Relaxed structures from a DFT study of self-trapped holes (a peroxide at charge +2) in amorphous In-Ga oxide (In:Ga = 1:5)

They can include metastable forms and reference structures, such as a clean host or a free molecule. Learned potentials proposed many of the starting structures, and made any amorphous part.

A periodic cell (Ga60In12O108, charge +2), relaxed in r2SCAN:
180
Lattice="12.9808 0 0 0 12.9808 0 0 0 12.9808" pbc="T T T"
O 6.408 9.825 0.14
Ga 1.1 10.55 0.065
O 12.89 11.974 0.181
O 10.64 8.269 0.476
Ga 0.692 7.448 0.575
O 8.527 0.695 0.695
O 2.047 3.896 0.708
O 4.342 2.111 0.849
O 2.494 7.228 0.837
O 0.363 1.905 0.889
O 12.221 4.447 0.891
Ga 5.913 6.114 0.977
O 9.245 10.815 1.002
O 7.689 3.741 1.072
O 5.194 7.795 1.337
Ga 3.839 3.83 1.362
Ga 12.815 0.256 1.495
In 10.784 6.416 1.604
Ga 7.665 1.978 1.694
In 10.779 2.78 1.728
Ga 5.03 0.33 1.795
Ga 10.204 9.454 1.812
O 1.401 10.307 1.832
Ga 9.519 12.481 1.785
Ga 5.824 9.668 1.882
O 11.037 0.579 1.978
Ga 0.627 3.617 2.034
O 7.474 6.179 1.989
O 12.763 7.064 2.086
O 4.664 5.293 2.256
Ga 3.562 7.771 2.259
O 5.87 11.624 2.278
O 4.057 9.582 2.526
O 3.37 12.638 2.462
O 10.161 4.726 2.612
O 6.326 1.323 2.719
Ga 2.865 10.884 2.825
Ga 8.097 4.58 2.88
O 11.134 10.635 2.873
O 8.935 2.52 3.012
O 9.875 7.959 3.001
O 0.723 0.062 3.116
O 2.025 2.485 3.091
O 12.18 2.792 3.326
O 3.098 3.476 3.262
O 7.101 9.537 3.278
O 8.665 12.149 3.436
O 0.762 4.91 3.507
In 7.75 7.537 3.62
In 0.029 10.311 3.624
Ga 2.574 0.802 3.685
Ga 0.772 6.886 3.75
Ga 6.981 11.436 3.705
O 6.429 3.898 3.757
O 2.56 7.39 3.765
Ga 5.232 5.285 4.049
In 11.411 4.495 4.398
O 8.381 5.65 4.356
O 12.697 8.333 4.384
O 1.94 10.406 4.356
In 12.379 0.9 4.489
Ga 6.012 2.255 4.51
O 5.83 6.98 4.467
O 4.42 1.271 4.558
Ga 10.899 8.005 4.645
Ga 9.204 1.981 4.765
Ga 2.184 4.454 4.772
In 10.086 11.516 4.871
O 10.421 0.68 5.01
O 3.8 5.284 5.246
O 12.207 11.637 5.203
O 6.22 12.066 5.319
O 2.533 12.829 5.26
O 10.955 6.316 5.357
O 10.069 9.428 5.403
O 7.559 1.663 5.48
O 9.824 3.561 5.596
Ga 4.433 12.628 5.615
O 1.203 6.039 5.677
O 2.194 3.048 6.028
O 8.089 7.698 5.966
In 2.997 7.159 6.062
Ga 2.235 10.42 6.158
O 0.288 1.155 6.318
O 5.574 3.082 6.305
O 12.311 3.983 6.293
In 8.943 5.701 6.297
Ga 6.269 7.271 6.271
O 3.999 10.833 6.292
Ga 8.606 9.385 6.606
O 8.794 11.318 6.571
Ga 3.863 2.646 6.741
O 1.653 8.746 6.717
Ga 1.902 0.377 6.942
O 4.716 8.024 6.87
Ga 0.048 5.548 7.045
O 6.759 9.719 6.981
Ga 6.995 11.644 7.029
Ga 12.532 11.587 7.013
O 6.82 5.688 7.1
O 4.034 0.734 7.223
Ga 7.583 1.89 7.319
Ga 0.592 2.743 7.342
Ga 10.636 3.386 7.33
O 1.356 11.609 7.32
Ga 4.919 9.774 7.598
O 9.43 1.942 7.707
O 12.056 9.9 7.694
Ga 5.803 4.389 7.914
Ga 0.219 8.491 7.885
O 10.075 5.071 7.99
O 12.239 6.865 8.036
O 7.081 0.293 8.059
O 11.398 12.468 8.123
O 3.998 3.843 8.205
O 0.972 4.4 8.236
O 2.704 6.595 8.251
O 1.775 1.574 8.404
O 11.95 2.546 8.395
O 9.246 9.131 8.362
O 5.568 11.374 8.39
O 6.985 3.09 8.586
Ga 4.651 12.902 8.813
Ga 10.275 0.754 8.853
Ga 2.607 4.867 8.877
In 10.468 10.719 8.882
O 3.545 9.505 8.964
Ga 10.862 6.137 9.403
Ga 2.784 7.917 9.501
O 3.021 12.373 9.542
O 0.973 8.549 9.608
O 9.195 12.301 9.56
O 5.755 5.218 9.736
Ga 8.25 8.474 9.707
Ga 7.343 12.921 9.939
O 6.558 7.938 9.962
Ga 1.796 0.68 10.055
O 8.996 6.735 10.106
Ga 11.954 2.877 10.204
O 5.473 0.552 10.301
Ga 3.115 10.709 10.343
O 10.559 1.728 10.414
Ga 7.074 2.928 10.419
O 11.48 4.742 10.534
O 0.088 0.549 10.599
Ga 7.193 6.096 10.559
O 11.392 7.558 10.65
O 2.873 4.806 10.702
O 11.663 10.549 10.696
O 7.957 1.419 10.94
Ga 12.652 8.925 10.867
O 7.956 4.388 11.094
Ga 4.665 4.545 11.064
O 3.514 7.504 11.155
O 7.274 11.558 11.18
O 5.457 2.932 11.332
O 9.013 9.107 11.27
O 0.374 3.253 11.351
O 4.528 10.31 11.423
O 1.641 10.883 11.37
Ga 12.159 12.231 11.449
O 2.729 1.506 11.507
Ga 9.936 7.566 11.849
In 5.426 8.385 11.782
In 9.117 11.03 11.929
Ga 9.524 1.285 11.962
Ga 4.6 1.394 11.959
Ga 12.597 4.813 12.068
O 0.808 6.217 12.14
O 10.439 12.634 12.11
Ga 2.744 6.124 12.213
O 6.534 6.605 12.242
Ga 5.804 11.34 12.241
Ga 1.544 2.465 12.547
O 0.236 8.951 12.624
Ga 8.841 4.345 12.68
O 10.023 2.894 12.784
O 4.334 5.149 12.808
O 9.798 5.909 12.774
O 5.142 12.879 12.947

A periodic cell (Ga60In12O108, charge +2), relaxed in HSE06:
180
Lattice="12.9808 0 0 0 12.9808 0 0 0 12.9808" pbc="T T T"
O 6.346 9.804 0.142
Ga 1.08 10.538 0.067
O 12.896 11.98 0.17
O 10.629 8.264 0.491
Ga 0.69 7.435 0.573
O 8.528 0.702 0.705
O 2.044 3.866 0.715
O 4.35 2.103 0.833
O 2.497 7.264 0.819
O 0.371 1.885 0.896
O 12.229 4.413 0.891
Ga 5.917 6.137 1.003
O 9.251 10.817 1.004
O 7.719 3.741 1.096
Ga 3.84 3.818 1.338
Ga 12.813 0.247 1.502
O 5.202 7.784 1.461
In 10.765 6.426 1.62
Ga 7.677 1.984 1.714
In 10.783 2.776 1.734
Ga 5.035 0.328 1.794
Ga 10.199 9.456 1.819
O 1.363 10.335 1.839
Ga 9.512 12.485 1.79
Ga 5.801 9.665 1.896
O 11.036 0.574 1.964
Ga 0.628 3.603 2.038
O 7.492 6.185 1.993
O 12.757 7.03 2.072
O 4.717 5.228 2.229
Ga 3.526 7.823 2.258
O 5.872 11.626 2.282
O 4.011 9.629 2.475
O 3.37 12.66 2.472
O 10.173 4.726 2.614
O 6.323 1.335 2.715
Ga 2.825 10.92 2.818
Ga 8.106 4.589 2.89
O 11.132 10.624 2.879
O 8.953 2.513 3.025
O 9.862 7.965 3.004
O 0.716 0.08 3.126
O 2.037 2.497 3.098
O 12.172 2.792 3.332
O 3.085 3.468 3.251
O 7.077 9.532 3.289
O 8.664 12.124 3.434
O 0.768 4.903 3.508
In 7.737 7.536 3.619
In 0.012 10.296 3.637
Ga 2.578 0.819 3.694
Ga 0.762 6.872 3.743
Ga 6.975 11.429 3.71
O 6.46 3.899 3.783
O 2.537 7.411 3.754
Ga 5.237 5.273 4.033
In 11.397 4.486 4.403
O 8.405 5.666 4.356
O 12.679 8.32 4.355
O 1.916 10.437 4.353
In 12.37 0.899 4.49
Ga 6.02 2.261 4.527
O 5.851 6.952 4.473
O 4.433 1.275 4.567
Ga 10.886 7.999 4.645
Ga 9.207 1.979 4.776
Ga 2.189 4.455 4.762
In 10.078 11.507 4.87
O 10.417 0.67 4.991
O 3.79 5.308 5.207
O 12.189 11.626 5.207
O 10.954 6.31 5.348
O 6.214 12.064 5.32
O 2.54 12.853 5.266
O 10.066 9.421 5.411
O 7.566 1.676 5.505
O 9.83 3.556 5.606
Ga 4.434 12.641 5.627
O 1.204 6.048 5.666
O 2.205 3.06 6.026
In 2.992 7.166 6.047
O 8.084 7.698 5.983
Ga 2.227 10.427 6.15
O 0.283 1.18 6.302
O 5.561 3.103 6.298
O 12.307 3.995 6.291
In 8.944 5.711 6.297
Ga 6.268 7.255 6.271
O 3.987 10.837 6.273
O 8.779 11.31 6.545
Ga 8.602 9.386 6.613
Ga 3.865 2.646 6.747
O 1.644 8.752 6.704
O 4.714 8.031 6.835
Ga 1.879 0.384 6.931
Ga 0.054 5.553 7.032
O 6.757 9.723 6.994
Ga 6.992 11.643 7.025
Ga 12.517 11.57 7.012
O 6.828 5.682 7.105
O 4.044 0.745 7.231
Ga 7.615 1.872 7.343
Ga 0.595 2.757 7.335
Ga 10.642 3.398 7.337
O 1.34 11.618 7.297
Ga 4.913 9.781 7.57
O 9.453 1.941 7.722
O 12.055 9.894 7.708
Ga 5.818 4.376 7.908
Ga 0.22 8.487 7.88
O 10.077 5.084 7.988
O 12.248 6.861 8.031
O 7.11 0.277 8.073
O 11.387 12.456 8.118
O 4.008 3.854 8.198
O 0.989 4.413 8.211
O 2.716 6.608 8.229
O 1.77 1.572 8.391
O 11.963 2.576 8.398
O 9.24 9.154 8.373
O 5.551 11.388 8.358
O 6.991 3.077 8.589
Ga 4.646 12.902 8.817
Ga 10.275 0.741 8.866
Ga 2.619 4.883 8.852
O 3.541 9.509 8.943
In 10.48 10.715 8.902
Ga 10.877 6.132 9.41
Ga 2.785 7.925 9.479
O 3.016 12.376 9.543
O 0.973 8.538 9.599
O 9.202 12.29 9.567
O 5.775 5.199 9.75
Ga 8.279 8.459 9.718
Ga 1.795 0.687 10.045
O 6.588 7.924 9.97
Ga 7.349 12.922 9.954
O 9.006 6.727 10.132
Ga 11.951 2.885 10.204
O 5.478 0.537 10.303
Ga 3.118 10.708 10.329
O 10.577 1.717 10.418
Ga 7.067 2.938 10.425
O 11.497 4.744 10.545
O 0.096 0.52 10.586
Ga 7.189 6.095 10.589
O 11.397 7.561 10.647
O 2.877 4.837 10.67
O 11.684 10.547 10.69
O 7.968 1.432 10.93
Ga 12.664 8.925 10.864
O 7.94 4.391 11.132
Ga 4.652 4.538 11.056
O 3.518 7.524 11.135
O 7.287 11.578 11.216
O 5.439 2.922 11.313
O 9.032 9.11 11.275
O 0.372 3.233 11.355
O 4.569 10.319 11.352
O 1.668 10.829 11.385
Ga 12.153 12.231 11.45
O 2.724 1.502 11.503
In 5.427 8.401 11.726
Ga 9.954 7.563 11.856
In 9.116 11.024 11.942
Ga 9.526 1.282 11.964
Ga 4.593 1.386 11.96
Ga 12.617 4.792 12.082
O 10.43 12.624 12.098
Ga 2.753 6.146 12.194
O 0.821 6.198 12.153
Ga 5.797 11.338 12.242
O 6.487 6.626 12.256
Ga 1.538 2.446 12.554
O 0.222 8.937 12.627
Ga 8.856 4.341 12.698
O 10.022 2.883 12.796
O 4.299 5.147 12.789
O 9.804 5.909 12.789
O 5.121 12.865 12.948

A periodic cell (Ga60In12O108, charge +1, net moment 1 μB), relaxed in r2SCAN:
180
Lattice="12.9808 0 0 0 12.9808 0 0 0 12.9808" pbc="T T T"
Ga 1.047 10.464 0.026
O 6.311 9.831 0.097
O 12.824 11.872 0.051
O 10.553 8.326 0.483
O 8.411 0.693 0.638
Ga 0.699 7.404 0.61
O 4.523 2.106 0.75
O 2.522 7.388 0.785
O 0.322 1.752 0.939
O 2.074 3.663 0.88
O 12.233 4.333 0.927
O 7.684 3.776 1.039
Ga 5.879 6.235 1.008
O 9.108 10.845 0.988
Ga 12.639 0.1 1.41
Ga 3.885 3.711 1.451
In 10.743 6.502 1.611
O 5.196 7.872 1.595
Ga 5.056 0.386 1.717
Ga 7.662 2.01 1.661
In 10.771 2.808 1.654
O 10.895 0.623 1.756
Ga 10.1 9.515 1.809
O 1.465 10.334 1.762
Ga 9.412 12.507 1.772
Ga 5.77 9.779 1.866
O 7.497 6.236 1.987
O 12.761 6.945 2.099
Ga 0.645 3.403 2.202
O 4.78 5.221 2.151
O 5.938 11.729 2.229
Ga 3.455 8.063 2.253
O 3.987 9.861 2.449
O 10.083 4.834 2.613
O 3.421 12.936 2.571
O 6.32 1.402 2.722
Ga 8.11 4.592 2.774
Ga 2.765 11.191 2.824
O 11.022 10.675 2.864
O 8.935 2.564 2.972
O 9.777 8.008 2.992
O 0.366 12.548 2.983
O 11.987 2.873 3.316
O 3.633 3.196 3.296
O 7.042 9.614 3.279
O 0.955 4.855 3.505
O 8.652 12.23 3.464
O 1.367 2.195 3.617
In 7.674 7.627 3.576
In 12.973 10.462 3.567
O 2.54 7.503 3.743
Ga 6.98 11.5 3.706
Ga 3.012 1.364 3.793
O 6.564 3.987 3.845
Ga 0.779 6.871 3.795
Ga 5.137 5.21 3.966
O 12.649 8.416 4.248
O 1.929 10.5 4.322
In 12.681 0.986 4.379
In 11.374 4.537 4.406
O 8.375 5.614 4.38
Ga 6.238 2.273 4.486
Ga 2.352 4.008 4.497
O 5.897 6.834 4.477
Ga 10.882 8.111 4.587
Ga 9.35 1.999 4.719
O 10.631 0.755 4.867
O 4.655 1.417 4.889
In 10.139 11.628 4.874
O 3.701 5.23 5.137
O 2.646 0.027 5.162
O 10.769 6.381 5.249
O 12.209 11.601 5.274
O 6.221 12.075 5.319
O 7.716 1.595 5.421
O 10.038 9.5 5.373
O 9.799 3.629 5.605
O 1.012 6.301 5.644
Ga 4.447 12.605 5.659
O 8.072 7.724 5.886
In 2.953 7.118 5.963
O 2.398 2.934 6.067
Ga 2.216 10.433 6.112
O 12.305 4.008 6.269
Ga 6.263 7.263 6.256
O 3.988 10.838 6.273
O 0.294 1.155 6.354
In 8.961 5.777 6.408
O 5.903 3.053 6.476
Ga 8.591 9.427 6.551
O 8.813 11.371 6.583
Ga 4.112 2.57 6.705
O 1.675 8.776 6.706
O 4.701 8.036 6.764
Ga 1.975 0.459 6.867
O 6.764 9.752 6.933
Ga 0.088 5.552 7.012
Ga 7.016 11.697 7.031
Ga 12.58 11.656 7.045
O 6.894 5.759 7.17
O 4.06 0.692 7.292
Ga 7.533 1.986 7.264
Ga 10.65 3.392 7.324
O 1.42 11.684 7.267
Ga 0.621 2.729 7.356
Ga 4.925 9.773 7.538
O 9.439 1.948 7.647
O 12.101 9.936 7.71
Ga 0.208 8.479 7.814
O 7.05 0.368 8.028
Ga 5.92 4.424 8.009
O 10.108 5.078 8.03
O 12.218 6.85 8.002
O 1.047 4.402 8.139
O 2.769 6.557 8.133
O 4.125 3.83 8.152
O 11.41 12.487 8.168
O 9.246 9.102 8.296
O 1.798 1.587 8.42
O 11.981 2.602 8.404
O 5.587 11.36 8.381
O 7.171 3.192 8.664
Ga 10.221 0.756 8.819
Ga 2.698 4.828 8.767
In 10.45 10.713 8.82
O 3.553 9.48 8.899
Ga 4.607 12.829 8.857
Ga 10.951 6.135 9.424
Ga 2.787 7.875 9.382
O 0.977 8.44 9.534
O 9.144 12.296 9.494
O 2.975 12.34 9.603
Ga 8.275 8.464 9.668
O 5.74 5.289 9.766
O 6.568 7.962 9.921
Ga 7.322 12.937 9.895
Ga 1.774 0.704 10.043
O 8.992 6.743 10.136
Ga 11.96 2.847 10.223
O 5.453 0.515 10.307
Ga 3.019 10.633 10.281
O 10.527 1.73 10.382
Ga 7.091 2.952 10.462
O 0.066 0.535 10.584
O 11.534 4.73 10.565
O 2.855 4.837 10.596
Ga 7.173 6.145 10.608
O 11.428 7.575 10.633
O 11.636 10.515 10.624
Ga 12.737 8.964 10.829
O 7.926 1.411 10.941
Ga 4.617 4.549 11.046
O 3.496 7.533 11.066
O 7.226 11.549 11.123
O 5.408 2.928 11.225
O 7.892 4.447 11.159
O 9.017 9.125 11.224
O 1.489 10.587 11.246
O 0.373 3.178 11.404
O 4.457 10.325 11.352
Ga 12.099 12.193 11.35
O 2.701 1.47 11.531
In 5.383 8.441 11.655
Ga 9.97 7.601 11.817
Ga 9.497 1.272 11.941
Ga 4.588 1.381 11.905
In 9.049 11.03 11.911
O 10.384 12.61 12.027
Ga 12.623 4.741 12.136
O 0.852 6.134 12.217
Ga 2.758 6.182 12.162
Ga 5.744 11.347 12.167
O 6.468 6.717 12.274
Ga 1.501 2.355 12.63
O 9.978 2.9 12.728
Ga 8.868 4.389 12.67
O 0.137 8.869 12.651
O 4.249 5.18 12.753
O 9.842 5.934 12.761
O 5.016 12.819 12.901

A periodic cell (Ga60In12O108, charge +1, net moment 1 μB), relaxed in HSE06:
180
Lattice="12.9808 0 0 0 12.9808 0 0 0 12.9808" pbc="T T T"
Ga 1.028 10.452 0.029
O 12.813 11.864 0.048
O 6.272 9.824 0.102
O 10.524 8.323 0.494
O 8.411 0.702 0.644
Ga 0.699 7.386 0.61
O 4.536 2.103 0.734
O 2.521 7.394 0.778
O 0.323 1.718 0.941
O 2.064 3.625 0.88
O 12.247 4.285 0.93
O 9.109 10.852 1.004
O 7.719 3.787 1.059
Ga 5.935 6.283 1.067
Ga 12.632 0.081 1.415
Ga 3.89 3.724 1.399
In 10.714 6.522 1.63
Ga 5.055 0.395 1.711
O 10.89 0.619 1.741
Ga 7.677 2.023 1.671
In 10.787 2.796 1.657
O 5.204 7.883 1.662
Ga 10.102 9.521 1.817
O 1.444 10.369 1.763
Ga 9.402 12.519 1.781
Ga 5.757 9.796 1.879
O 7.546 6.265 2.019
O 4.835 5.207 2.116
O 12.745 6.915 2.082
Ga 0.656 3.407 2.206
Ga 3.442 8.082 2.245
O 5.934 11.737 2.237
O 3.963 9.881 2.414
O 10.085 4.847 2.627
O 3.426 12.951 2.578
O 6.329 1.406 2.713
Ga 8.123 4.596 2.786
Ga 2.753 11.211 2.814
O 11.025 10.667 2.873
O 8.958 2.561 2.979
O 9.769 8.023 3.007
O 0.328 12.554 3.005
O 11.986 2.893 3.326
O 3.638 3.213 3.262
O 7.029 9.628 3.29
O 0.99 4.863 3.489
O 8.653 12.221 3.467
O 1.369 2.196 3.601
In 7.678 7.66 3.599
In 12.967 10.468 3.582
O 2.527 7.524 3.73
Ga 6.976 11.511 3.712
Ga 3.021 1.39 3.789
O 6.586 3.985 3.847
Ga 0.778 6.864 3.776
Ga 5.156 5.203 3.939
O 12.639 8.411 4.213
O 1.923 10.527 4.316
In 12.679 1.018 4.368
In 11.331 4.532 4.419
O 8.392 5.62 4.412
Ga 6.256 2.273 4.476
Ga 2.383 4.027 4.473
O 5.935 6.812 4.473
Ga 10.884 8.116 4.597
Ga 9.357 1.989 4.727
O 10.639 0.747 4.85
O 4.664 1.443 4.889
In 10.137 11.623 4.874
O 3.714 5.262 5.098
O 2.658 0.052 5.162
O 10.759 6.385 5.255
O 12.187 11.564 5.293
O 6.204 12.082 5.317
O 7.724 1.593 5.421
O 10.036 9.493 5.391
O 9.792 3.62 5.62
O 1.015 6.322 5.627
Ga 4.442 12.625 5.667
In 2.95 7.135 5.938
O 8.065 7.734 5.9
O 2.432 2.946 6.035
Ga 2.21 10.449 6.102
O 0.297 1.193 6.328
O 12.287 4.026 6.263
Ga 6.258 7.25 6.251
O 3.976 10.853 6.271
In 8.973 5.818 6.445
O 5.93 3.047 6.49
O 8.787 11.374 6.543
Ga 8.583 9.442 6.564
Ga 4.134 2.571 6.685
O 4.701 8.046 6.728
O 1.67 8.791 6.693
Ga 1.956 0.471 6.848
O 6.756 9.762 6.936
Ga 0.096 5.555 6.979
Ga 7.006 11.705 7.023
Ga 12.559 11.619 7.056
O 6.906 5.766 7.179
O 1.399 11.699 7.242
O 4.065 0.704 7.294
Ga 7.533 1.986 7.267
Ga 10.644 3.402 7.335
Ga 0.617 2.739 7.352
Ga 4.918 9.781 7.519
O 9.444 1.95 7.656
O 12.098 9.914 7.742
Ga 0.226 8.474 7.819
O 7.058 0.367 8.031
Ga 5.942 4.421 8.016
O 10.118 5.1 8.044
O 12.25 6.838 8.004
O 4.144 3.849 8.119
O 1.074 4.411 8.086
O 2.784 6.575 8.104
O 11.388 12.463 8.165
O 9.216 9.128 8.319
O 1.785 1.581 8.407
O 11.989 2.638 8.406
O 5.576 11.37 8.363
O 7.187 3.194 8.675
Ga 2.716 4.844 8.717
Ga 10.199 0.734 8.817
O 3.559 9.473 8.896
In 10.457 10.695 8.863
Ga 4.598 12.828 8.852
Ga 11.016 6.127 9.427
Ga 2.8 7.867 9.375
O 0.99 8.423 9.534
O 9.13 12.281 9.484
O 2.965 12.332 9.596
Ga 8.274 8.463 9.698
O 5.749 5.275 9.785
Ga 7.315 12.935 9.899
Ga 1.769 0.702 10.032
O 6.57 7.964 9.97
Ga 11.957 2.836 10.224
O 8.969 6.752 10.192
O 5.445 0.491 10.309
Ga 3.015 10.628 10.274
O 10.535 1.71 10.375
Ga 7.088 2.958 10.47
O 2.85 4.857 10.538
O 0.07 0.505 10.574
O 11.554 4.721 10.576
Ga 7.157 6.145 10.649
O 11.434 7.575 10.625
O 11.669 10.51 10.618
Ga 12.763 8.964 10.83
O 7.928 1.414 10.934
Ga 4.588 4.523 11.029
O 3.494 7.521 11.063
O 7.219 11.56 11.145
O 5.39 2.908 11.191
O 7.873 4.445 11.198
O 9.057 9.149 11.22
O 4.455 10.32 11.337
O 1.5 10.538 11.256
O 0.367 3.148 11.408
Ga 12.089 12.188 11.354
O 2.693 1.456 11.526
In 5.358 8.442 11.657
Ga 9.98 7.594 11.814
Ga 9.496 1.265 11.936
Ga 4.58 1.369 11.902
In 9.016 11.029 11.943
O 10.364 12.592 12.007
Ga 2.747 6.166 12.144
Ga 12.638 4.708 12.152
O 0.853 6.11 12.229
Ga 5.724 11.342 12.165
O 6.398 6.705 12.302
Ga 1.491 2.322 12.638
O 9.982 2.884 12.736
Ga 8.893 4.382 12.677
O 4.162 5.095 12.736
O 0.129 8.851 12.656
O 9.861 5.929 12.776
O 5.001 12.809 12.903
